Relaxed structures from a DFT study of interstitial H near the interface of orthorhombic HfO2(100) on amorphous SiO2

They can include metastable forms and reference structures, such as a clean host or a free molecule. Learned potentials proposed many of the starting structures, and made any amorphous part.

A periodic cell (HHf50O174Si37, charge -1), relaxed in r2SCAN:
262
Lattice="11.2608 0 0 0.0512 11.2991 0 0 0 25.829" pbc="T T T"
O 2.881 5.97 0.104
O 9.663 7.966 0.082
O 11.177 10.232 0.064
O 6.724 1.023 0.187
O 9.306 1.897 0.227
O 4.926 7.601 0.203
O 0.398 6.801 0.308
O 7.248 8.782 0.265
O 2.514 10.929 0.327
O 4.849 4.084 0.366
Hf 9.123 4.092 0.889
Hf 2.344 1.84 1.086
Hf 1.125 5.036 1.073
Hf 3.57 9.257 1.081
Hf 11.227 8.576 1.225
Hf 4.595 5.797 1.275
Hf 6.838 10.571 1.315
Hf 10.423 0.666 1.441
Hf 5.889 2.783 1.371
Hf 8.162 7.3 1.54
O 8.817 10.808 1.721
O 4.208 1.582 1.753
O 10.951 3.584 1.776
O 6.534 6.109 1.777
O 1.87 8.418 1.869
O 5.212 10.036 2.337
O 7.659 3.307 2.418
O 9.021 5.439 2.448
O 0.963 1.09 2.462
O 2.04 3.347 2.497
O 3.076 5.536 2.57
O 4.166 7.806 2.636
O 9.889 7.956 2.621
O 11.014 10.228 2.681
O 6.443 0.986 2.757
O 7.434 9.028 2.831
O 0.655 6.115 2.917
O 5.233 4.062 2.961
O 2.98 10.681 3.011
O 9.768 1.642 3.135
Hf 4.582 0.464 3.593
Hf 0.223 2.869 3.643
Hf 7.102 5.214 3.601
Hf 2.405 7.296 3.597
Hf 9.251 9.734 3.692
Hf 5.727 8.434 3.926
Hf 7.89 1.855 4.019
Hf 3.436 4.062 4.005
Hf 10.111 6.338 4
Hf 1.259 10.841 3.998
O 3.497 1.961 4.452
O 10.287 4.215 4.531
O 5.679 6.412 4.489
O 1.245 8.753 4.492
O 8.108 11.109 4.572
O 0.51 1.298 5.022
O 5.08 10.296 4.99
O 7.253 3.587 5.071
O 2.724 5.808 5.081
O 9.489 8.152 5.088
O 1.667 3.544 5.229
O 3.91 8.057 5.23
O 6.149 1.306 5.325
O 8.466 5.773 5.278
O 10.697 10.358 5.263
O 0.141 6.53 5.708
O 6.909 8.768 5.668
O 2.478 11.054 5.721
O 9.12 2.028 5.77
O 4.604 4.223 5.752
Hf 0.066 8.597 6.243
Hf 6.823 10.857 6.243
Hf 2.305 1.811 6.259
Hf 9.066 4.058 6.299
Hf 4.538 6.319 6.254
Hf 10.315 0.635 6.596
Hf 5.842 2.886 6.64
Hf 1.327 5.135 6.618
Hf 8.091 7.404 6.582
Hf 3.659 9.631 6.57
O 6.387 6.204 7.108
O 1.91 8.524 7.123
O 4.112 1.734 7.188
O 10.899 3.964 7.176
O 8.632 10.784 7.175
O 0.83 1.136 7.577
O 9.865 7.934 7.647
O 5.397 10.203 7.632
O 7.606 3.43 7.731
O 3.116 5.647 7.671
O 8.739 5.67 7.848
O 4.263 7.948 7.846
O 10.995 10.175 7.808
O 1.986 3.376 7.919
O 6.502 1.155 7.957
O 0.753 6.246 8.344
O 7.495 8.528 8.339
O 9.737 1.741 8.435
O 5.233 3.953 8.429
O 3.072 10.77 8.371
Hf 2.49 7.407 8.843
Hf 4.718 0.642 8.921
Hf 0.186 2.88 8.925
Hf 6.915 5.21 8.888
Hf 9.192 9.708 8.856
Hf 1.223 10.79 9.116
Hf 10.163 6.411 9.168
Hf 7.892 1.928 9.329
Hf 3.407 4.036 9.315
Hf 5.675 8.679 9.27
O 5.667 6.583 9.686
O 1.208 8.733 9.65
O 10.271 4.334 9.822
O 3.517 1.956 9.972
O 8.235 11.217 9.96
O 0.636 1.222 10.087
O 2.716 5.824 10.239
O 9.554 8.15 10.231
O 5.138 10.438 10.234
O 10.667 10.351 10.336
O 7.262 3.712 10.402
O 8.37 5.964 10.391
O 3.861 8.178 10.529
O 6.152 1.458 10.606
O 1.587 3.538 10.605
O 11.258 6.553 11.012
O 6.957 8.917 10.968
O 4.618 4.291 11.051
O 2.256 10.815 11.106
O 9.099 2.206 11.153
Hf 4.444 6.386 11.421
Hf 0.127 8.648 11.413
Hf 2.169 1.557 11.478
Hf 9.005 4.269 11.47
Hf 9.938 0.415 11.649
Hf 6.71 10.931 11.639
Hf 1.229 5.264 11.824
Hf 8.205 7.542 11.826
Hf 5.889 3.046 12.075
O 6.36 6.329 12.152
O 1.809 8.222 12.303
Hf 3.341 9.476 12.27
O 10.812 3.992 12.494
O 0.281 1.482 12.592
O 8.44 11.033 12.577
O 3.002 5.799 12.813
O 3.466 1.015 12.935
O 9.874 8.163 12.873
O 10.973 10.302 12.911
O 8.765 5.79 12.972
O 6.085 1.264 13.11
O 5.166 10.352 13.052
O 1.901 3.281 13.23
O 7.455 3.781 13.208
O 4.603 7.715 13.16
Si 0.287 2.876 13.379
O 4.548 3.419 13.584
Si 6.085 7.196 13.562
O 7.278 8.235 13.551
Si 4.781 0.509 13.746
O 0.792 5.845 13.761
Si 10.32 9.27 13.99
Si 7.801 5.128 14.119
O 2.731 9.858 14.165
Si 2.272 6.117 14.298
Si 3.159 3.507 14.354
O 6.469 5.977 14.613
O 0.32 8.725 14.831
O 11.021 2.706 14.851
O 9.188 9.609 15.102
O 2.88 4.878 15.158
O 2.544 7.427 15.182
Si 1.901 8.919 15.159
O 4.742 0.664 15.381
O 2.832 2.344 15.446
O 8.695 4.951 15.456
O 0.396 0.298 15.941
Si 11.054 1.772 16.162
Si 4.07 1.814 16.333
O 9.498 7.342 16.412
O 5.025 3.133 16.522
O 9.501 1.569 16.569
Si 9.198 8.934 16.585
Si 9.398 5.754 16.682
O 1.822 9.523 16.692
O 10.799 5.013 17.033
Si 0.579 10.463 17.118
O 0.576 2.627 17.293
O 7.472 3.048 17.294
O 7.77 9.13 17.384
O 10.428 9.667 17.377
Si 6.012 3.549 17.728
O 3.633 1.386 17.848
Si 8.684 2.154 17.826
Si 11.066 3.804 18.092
O 6.066 5.122 18.135
O 8.61 5.546 18.063
O 0.825 0.021 18.469
O 8.073 0.917 18.655
O 9.714 3.086 18.675
Si 7.08 8.884 18.855
O 5.542 2.701 19.026
Si 7.321 5.776 18.967
O 5.471 9.058 19.155
Si 4.207 1.839 19.312
O 0.683 4.314 19.322
O 7.29 7.347 19.253
O 1.277 6.897 19.655
O 7.838 9.887 19.875
Si 0.352 10.941 19.947
Si 8.44 0.056 19.965
O 0.571 9.364 20.038
O 4.617 0.518 20.127
O 10.07 11.274 20.131
O 3.269 2.673 20.363
O 7.481 5.031 20.385
Si 1.153 5.438 20.351
O 3.095 8.711 20.397
Si 1.555 8.222 20.551
Si 4.706 8.762 20.579
O 2.628 5.117 20.904
O 1.075 0.459 21.097
O 7.897 0.845 21.238
O 5.087 4.352 21.153
O 5.22 7.411 21.303
Si 3.572 3.925 21.386
O 0.161 5.529 21.629
Si 4.674 0.157 21.702
Si 6.591 4.6 21.66
O 5.091 9.899 21.678
O 1.061 7.939 22.068
O 7.22 3.238 22.229
Si 7.213 1.649 22.422
O 3.283 0.394 22.46
O 5.696 1.085 22.542
Si 1.694 0.642 22.558
O 6.511 5.744 22.797
Si 0.443 6.618 22.815
Si 5.476 6.995 22.86
O 3.393 3.688 22.99
O 1.439 2.127 23.163
O 4.087 6.65 23.582
O 10.365 6.786 23.683
O 6.181 8.187 23.71
O 1.204 10.88 23.653
O 8.052 1.363 23.767
O 1.634 6.17 23.786
Si 2.527 2.907 24.107
H 3.926 1.034 24.478
Si 2.827 6.931 24.609
O 3.471 1.777 24.892
O 2.666 8.461 25.085
Si 5.885 8.63 25.226
Si 7.887 1.875 25.277
Si 10.158 6.451 25.286
Si 1.156 11.046 25.256
O 1.988 3.502 25.527
O 10.707 4.811 25.53
O 7.397 3.38 25.609
O 5.206 10.065 25.564
O 0.65 1.24 25.741
O 8.619 5.874 25.769

A periodic cell (HHf50O174Si37, net moment 1 μB), relaxed in r2SCAN:
262
Lattice="11.2608 0 0 0.0512 11.2991 0 0 0 25.829" pbc="T T T"
O 9.651 7.993 0.007
O 11.191 10.235 0.044
O 6.725 1.076 0.158
O 2.886 6.004 0.169
O 4.943 7.671 0.213
O 9.283 1.917 0.302
O 0.335 6.758 0.327
O 7.246 8.85 0.26
O 4.934 4.2 0.397
O 2.482 10.931 0.375
H 3.729 3.525 0.653
Hf 2.45 1.89 0.932
Hf 9.069 4.131 0.949
Hf 1.072 4.939 0.923
Hf 3.553 9.325 1.088
Hf 11.269 8.58 1.187
Hf 4.625 5.961 1.316
Hf 6.823 10.683 1.265
Hf 10.453 0.621 1.433
Hf 5.916 2.763 1.395
Hf 8.206 7.394 1.407
O 8.774 10.703 1.748
O 4.271 1.526 1.776
O 10.853 3.697 1.84
O 6.563 6.188 1.883
O 1.87 8.423 1.889
O 7.683 3.311 2.427
O 5.33 10.044 2.402
O 0.964 1.098 2.464
O 1.981 3.42 2.467
O 8.861 5.591 2.575
O 4.172 7.862 2.633
O 9.902 7.906 2.552
O 6.489 1.014 2.732
O 3.247 5.566 2.676
O 11.014 10.191 2.672
O 5.299 3.95 3.043
O 0.733 6.125 2.957
O 7.488 8.638 2.994
O 3.03 10.649 3.031
O 9.775 1.612 3.122
Hf 4.602 0.504 3.607
Hf 0.264 2.84 3.614
Hf 2.419 7.297 3.612
Hf 7.04 5.091 3.653
Hf 9.258 9.665 3.707
Hf 7.939 1.802 4.03
Hf 3.416 4.052 4.019
Hf 10.278 6.28 4.013
Hf 5.644 8.555 3.965
Hf 1.271 10.844 3.976
O 3.478 1.95 4.451
O 10.298 4.221 4.52
O 5.801 6.486 4.474
O 1.248 8.742 4.501
O 8.072 11.047 4.531
O 0.51 1.287 5.03
O 9.533 8.076 5.045
O 5.053 10.308 5.02
O 7.276 3.553 5.058
O 2.733 5.803 5.12
O 1.674 3.532 5.226
O 8.431 5.806 5.2
O 3.927 8.046 5.235
O 10.68 10.34 5.248
O 6.154 1.289 5.31
O 4.652 4.239 5.726
O 0.165 6.501 5.737
O 6.918 8.779 5.688
O 2.458 11.037 5.723
O 9.129 2.016 5.77
Hf 2.298 1.79 6.272
Hf 9.073 4.074 6.286
Hf 4.554 6.318 6.268
Hf 0.078 8.597 6.255
Hf 6.828 10.849 6.275
Hf 10.331 0.625 6.605
Hf 8.09 7.394 6.585
Hf 3.641 9.633 6.604
Hf 5.838 2.863 6.656
Hf 1.36 5.108 6.655
O 6.399 6.19 7.103
O 1.917 8.504 7.125
O 4.116 1.72 7.181
O 10.898 3.942 7.165
O 8.644 10.774 7.159
O 0.839 1.122 7.592
O 9.868 7.923 7.63
O 5.399 10.192 7.645
O 7.615 3.417 7.708
O 3.152 5.628 7.686
O 8.753 5.656 7.818
O 4.271 7.931 7.837
O 11.004 10.164 7.802
O 6.506 1.142 7.947
O 1.988 3.366 7.918
O 7.502 8.512 8.334
O 9.743 1.72 8.429
O 5.241 3.922 8.425
O 0.769 6.223 8.351
O 3.073 10.759 8.372
Hf 4.729 0.63 8.942
Hf 0.186 2.865 8.936
Hf 6.925 5.189 8.893
Hf 2.503 7.393 8.864
Hf 9.194 9.694 8.861
Hf 1.223 10.778 9.136
Hf 10.172 6.393 9.169
Hf 7.903 1.909 9.332
Hf 3.416 4.016 9.335
Hf 5.682 8.661 9.279
O 1.208 8.718 9.642
O 5.672 6.56 9.673
O 10.271 4.318 9.813
O 8.224 11.198 9.936
O 3.511 1.938 9.969
O 0.623 1.21 10.1
O 2.717 5.806 10.242
O 9.562 8.132 10.218
O 5.129 10.42 10.242
O 10.665 10.334 10.335
O 7.27 3.693 10.392
O 8.376 5.945 10.375
O 3.867 8.157 10.51
O 6.151 1.441 10.593
O 1.593 3.521 10.604
O 4.628 4.276 11.043
O 11.257 6.532 11.01
O 6.964 8.902 10.955
O 9.104 2.186 11.145
O 2.248 10.802 11.102
Hf 4.444 6.371 11.423
Hf 0.133 8.629 11.42
Hf 2.168 1.543 11.494
Hf 9.007 4.252 11.475
Hf 6.716 10.915 11.64
Hf 9.96 0.401 11.659
Hf 1.231 5.247 11.835
Hf 8.211 7.526 11.825
Hf 5.894 3.03 12.087
O 6.362 6.319 12.14
O 1.826 8.197 12.277
Hf 3.351 9.467 12.274
O 10.814 3.97 12.493
O 0.288 1.464 12.604
O 8.449 11.016 12.561
O 3.012 5.775 12.813
O 3.48 0.984 12.923
O 9.875 8.148 12.865
O 10.98 10.278 12.91
O 8.765 5.775 12.963
O 6.096 1.247 13.099
O 4.607 7.707 13.143
O 5.182 10.334 13.054
O 1.899 3.261 13.235
O 7.46 3.771 13.203
Si 0.283 2.86 13.397
O 7.281 8.225 13.535
O 4.541 3.395 13.569
Si 6.087 7.187 13.554
Si 4.795 0.493 13.748
O 0.801 5.826 13.761
Si 10.323 9.249 13.996
Si 7.806 5.12 14.123
O 2.728 9.839 14.146
Si 2.283 6.094 14.302
Si 3.161 3.482 14.362
O 6.467 5.966 14.6
O 0.331 8.687 14.809
O 10.997 2.683 14.858
Si 1.906 8.895 15.149
O 9.192 9.595 15.101
O 2.885 4.854 15.16
O 2.565 7.41 15.167
O 4.764 0.659 15.375
O 2.835 2.31 15.439
O 8.697 4.955 15.456
O 0.386 0.282 15.94
Si 11.024 1.746 16.175
Si 4.085 1.807 16.331
O 9.492 7.338 16.405
O 5.01 3.153 16.49
O 9.471 1.536 16.577
Si 9.198 8.928 16.595
Si 9.394 5.754 16.694
O 1.835 9.504 16.669
O 10.789 4.999 17.035
Si 0.596 10.443 17.111
O 7.457 3.085 17.233
O 0.545 2.603 17.302
O 7.775 9.137 17.399
O 10.446 9.646 17.365
Si 6.003 3.595 17.688
O 3.674 1.369 17.843
Si 8.634 2.164 17.805
Si 11.035 3.787 18.097
O 6.066 5.169 18.095
O 8.607 5.566 18.077
O 0.935 11.267 18.466
O 7.96 0.968 18.645
O 9.669 3.084 18.659
Si 7.053 8.903 18.864
O 5.54 2.77 18.997
Si 7.307 5.802 18.967
O 5.436 9.05 19.145
Si 4.247 1.853 19.301
O 0.645 4.286 19.335
O 7.285 7.371 19.275
O 1.218 6.879 19.644
Si 8.397 0.097 19.93
O 7.766 9.937 19.885
Si 0.312 10.911 19.913
O 0.481 9.327 20.042
O 10.031 11.282 19.951
O 4.737 0.563 20.115
O 3.267 2.664 20.326
Si 1.145 5.417 20.339
O 3.043 8.711 20.346
O 7.441 5.044 20.381
Si 1.509 8.21 20.525
Si 4.65 8.776 20.562
O 2.64 5.121 20.84
O 0.974 0.406 21.102
O 7.984 0.897 21.247
O 5.065 4.338 21.183
O 5.155 7.427 21.312
Si 3.542 3.909 21.367
Si 4.679 0.185 21.693
Si 6.564 4.612 21.665
O 0.196 5.49 21.656
O 5.017 9.906 21.669
O 1.071 7.918 22.063
O 3.25 0.475 22.322
O 7.209 3.263 22.252
Si 7.234 1.667 22.414
Si 1.672 0.654 22.517
O 5.749 1.047 22.545
O 6.485 5.775 22.795
Si 0.453 6.607 22.809
Si 5.448 7.022 22.858
O 3.297 3.687 22.956
O 1.322 2.132 23.073
O 4.08 6.684 23.634
O 10.35 6.766 23.656
O 6.161 8.226 23.709
O 1.252 10.884 23.652
O 8.093 1.412 23.769
O 1.607 6.211 23.852
Si 2.42 2.866 24.05
Si 2.819 6.949 24.649
O 3.251 1.772 24.884
Si 10.131 6.444 25.245
O 2.649 8.476 25.153
Si 5.875 8.7 25.21
Si 1.172 11.087 25.238
Si 7.916 1.924 25.263
O 1.747 3.62 25.362
O 10.601 4.791 25.494
O 7.405 3.418 25.631
O 5.21 10.123 25.605
O 0.601 1.249 25.762
O 8.578 5.909 25.797

A periodic cell (HHf50O174Si37, charge -1), relaxed in r2SCAN:
262
Lattice="11.2608 0 0 0.0512 11.2991 0 0 0 25.829" pbc="T T T"
O 8.59 5.972 0.002
O 6.655 1.305 0.119
O 2.927 5.97 0.139
O 11.162 10.272 0.052
O 4.948 7.703 0.235
O 9.246 1.802 0.304
O 5.501 4.467 0.277
O 0.354 6.787 0.327
O 7.247 8.922 0.308
O 2.463 10.917 0.374
Hf 9.028 4.128 0.874
Hf 1.056 4.951 0.947
Hf 2.463 1.895 0.981
H 3.745 3.358 1.118
Hf 3.56 9.317 1.095
Hf 11.265 8.604 1.182
Hf 6.761 10.842 1.199
Hf 5.604 2.828 1.321
Hf 4.667 5.91 1.27
Hf 10.432 0.622 1.435
Hf 8.205 7.449 1.426
O 4.231 1.269 1.74
O 10.825 3.674 1.807
O 8.703 10.726 1.767
O 1.864 8.426 1.88
O 6.526 6.382 2.001
O 7.591 3.356 2.314
O 5.379 10.022 2.376
O 0.963 1.087 2.473
O 1.914 3.425 2.508
O 3.205 5.582 2.637
O 8.839 5.614 2.574
O 9.916 7.925 2.551
O 6.442 1.04 2.725
O 4.149 7.886 2.653
O 10.985 10.205 2.671
O 5.236 4.024 3.006
O 0.705 6.119 2.952
O 9.743 1.628 3.118
O 7.536 8.605 3.094
O 3.021 10.581 3.06
Hf 4.585 0.464 3.617
Hf 0.213 2.842 3.603
Hf 7.036 5.105 3.594
Hf 2.414 7.302 3.593
Hf 9.225 9.687 3.707
Hf 5.66 8.514 3.936
Hf 7.889 1.832 3.966
Hf 3.364 4.079 3.988
Hf 10.25 6.296 3.998
Hf 1.257 10.837 3.969
O 3.465 1.955 4.415
O 10.274 4.233 4.513
O 5.782 6.467 4.516
O 1.222 8.736 4.498
O 8.058 11.081 4.535
O 0.493 1.287 5.024
O 7.249 3.559 5.018
O 5.059 10.274 5.01
O 2.708 5.807 5.109
O 9.526 8.086 5.054
O 1.648 3.535 5.232
O 8.409 5.812 5.197
O 3.913 8.037 5.244
O 6.121 1.291 5.302
O 10.668 10.347 5.252
O 4.616 4.231 5.72
O 0.139 6.5 5.741
O 6.91 8.784 5.714
O 2.462 11.044 5.715
O 9.103 2.029 5.751
Hf 2.283 1.796 6.247
Hf 0.061 8.598 6.244
Hf 9.052 4.074 6.262
Hf 4.546 6.31 6.253
Hf 6.818 10.853 6.256
Hf 10.308 0.639 6.582
Hf 5.815 2.869 6.629
Hf 1.339 5.112 6.642
Hf 8.08 7.395 6.575
Hf 3.636 9.624 6.586
O 6.383 6.2 7.118
O 1.902 8.509 7.126
O 4.097 1.727 7.173
O 10.875 3.947 7.161
O 8.628 10.783 7.162
O 0.821 1.131 7.577
O 9.853 7.93 7.635
O 5.383 10.2 7.638
O 7.591 3.424 7.692
O 3.13 5.631 7.684
O 8.74 5.657 7.82
O 4.257 7.937 7.847
O 10.989 10.171 7.798
O 6.49 1.148 7.943
O 1.971 3.37 7.918
O 7.493 8.519 8.349
O 9.725 1.729 8.425
O 5.225 3.931 8.419
O 0.753 6.228 8.353
O 3.059 10.764 8.368
Hf 4.71 0.633 8.923
Hf 0.171 2.871 8.921
Hf 6.91 5.194 8.881
Hf 2.488 7.397 8.852
Hf 9.183 9.701 8.851
Hf 1.208 10.785 9.117
Hf 10.156 6.401 9.161
Hf 7.885 1.916 9.317
Hf 3.401 4.026 9.319
Hf 5.671 8.667 9.271
O 1.199 8.726 9.644
O 5.662 6.567 9.681
O 10.262 4.325 9.813
O 8.215 11.207 9.942
O 3.502 1.944 9.962
O 0.619 1.216 10.088
O 2.71 5.814 10.241
O 9.549 8.141 10.222
O 5.124 10.428 10.233
O 10.655 10.343 10.333
O 7.261 3.697 10.387
O 8.364 5.952 10.377
O 3.856 8.165 10.523
O 6.141 1.449 10.594
O 1.58 3.529 10.601
O 4.615 4.279 11.043
O 11.248 6.542 11.007
O 6.947 8.907 10.967
O 9.094 2.193 11.142
O 2.242 10.807 11.103
Hf 4.44 6.376 11.42
Hf 0.12 8.638 11.412
Hf 2.161 1.549 11.478
Hf 9 4.257 11.466
Hf 6.702 10.922 11.634
Hf 9.941 0.408 11.652
Hf 1.223 5.256 11.823
Hf 8.199 7.53 11.821
Hf 5.887 3.036 12.075
O 6.356 6.315 12.146
O 1.806 8.208 12.288
Hf 3.336 9.469 12.267
O 10.808 3.978 12.488
O 0.278 1.472 12.595
O 8.434 11.025 12.564
O 3 5.787 12.809
O 3.466 1.003 12.925
O 9.867 8.15 12.865
O 10.963 10.287 12.911
O 8.761 5.777 12.964
O 5.163 10.342 13.049
O 6.082 1.254 13.1
O 1.901 3.269 13.223
O 7.455 3.77 13.201
O 4.602 7.704 13.152
Si 0.287 2.869 13.382
O 7.276 8.222 13.543
O 4.545 3.409 13.575
Si 6.083 7.183 13.558
Si 4.779 0.501 13.744
O 0.79 5.831 13.757
Si 10.314 9.25 13.992
Si 7.803 5.117 14.12
O 2.723 9.845 14.153
Si 2.271 6.103 14.296
Si 3.159 3.494 14.353
O 6.467 5.963 14.606
O 0.321 8.7 14.817
O 11.033 2.701 14.855
O 9.182 9.577 15.104
O 2.879 4.865 15.154
O 2.548 7.416 15.172
Si 1.897 8.905 15.153
O 4.746 0.661 15.375
O 2.835 2.33 15.441
O 8.695 4.943 15.457
O 0.395 0.284 15.935
Si 11.055 1.758 16.163
Si 4.074 1.809 16.337
O 9.503 7.317 16.424
O 9.497 1.56 16.547
O 5.022 3.134 16.52
Si 9.198 8.909 16.595
Si 9.395 5.73 16.699
O 1.822 9.509 16.68
O 10.793 4.981 17.041
Si 0.582 10.451 17.116
O 0.574 2.605 17.3
O 7.469 3.04 17.274
O 7.771 9.1 17.393
O 10.433 9.649 17.367
Si 6.014 3.541 17.73
O 3.642 1.375 17.845
Si 8.672 2.131 17.807
Si 11.057 3.775 18.107
O 8.609 5.518 18.08
O 6.073 5.11 18.153
O 0.839 0.004 18.463
O 8.052 0.882 18.608
O 9.701 3.049 18.672
Si 7.073 8.855 18.865
O 5.554 2.686 19.021
Si 7.328 5.752 18.999
O 5.463 9.008 19.159
Si 4.225 1.815 19.316
O 0.666 4.283 19.342
O 7.311 7.326 19.275
O 1.26 6.864 19.658
Si 8.426 0.04 19.93
O 7.804 9.878 19.879
Si 0.346 10.917 19.937
O 0.589 9.341 20.017
O 4.651 0.487 20.104
O 10.054 11.215 20.057
O 3.289 2.648 20.364
O 7.484 5.011 20.417
Si 1.174 5.404 20.358
O 3.105 8.654 20.396
Si 1.558 8.194 20.542
Si 4.71 8.736 20.595
O 2.667 5.097 20.862
O 1.01 0.443 21.106
O 7.928 0.869 21.191
O 5.107 4.313 21.196
O 5.248 7.403 21.34
Si 3.581 3.897 21.401
Si 4.667 0.146 21.695
Si 6.606 4.572 21.706
O 0.213 5.489 21.662
O 5.078 9.882 21.685
O 1.063 7.925 22.063
O 7.249 3.209 22.263
O 3.252 0.392 22.369
Si 7.23 1.611 22.407
Si 1.685 0.656 22.546
O 5.715 1.063 22.503
O 6.525 5.736 22.83
Si 0.462 6.609 22.82
Si 5.507 6.998 22.898
O 3.351 3.694 22.992
O 1.394 2.14 23.113
O 4.107 6.692 23.625
O 8.065 1.229 23.741
O 10.362 6.784 23.661
O 1.21 10.901 23.664
O 1.633 6.209 23.836
O 6.219 8.197 23.754
Si 2.485 2.879 24.107
Si 2.845 6.941 24.647
O 3.334 1.803 24.943
Si 7.954 1.958 25.169
O 7.795 3.532 25.202
O 2.661 8.464 25.15
Si 5.899 8.719 25.238
Si 10.14 6.478 25.26
Si 1.155 11.109 25.254
O 1.802 3.623 25.416
O 10.619 4.83 25.492
O 5.219 10.158 25.564
O 0.62 1.279 25.778
O 9.668 8.039 25.825
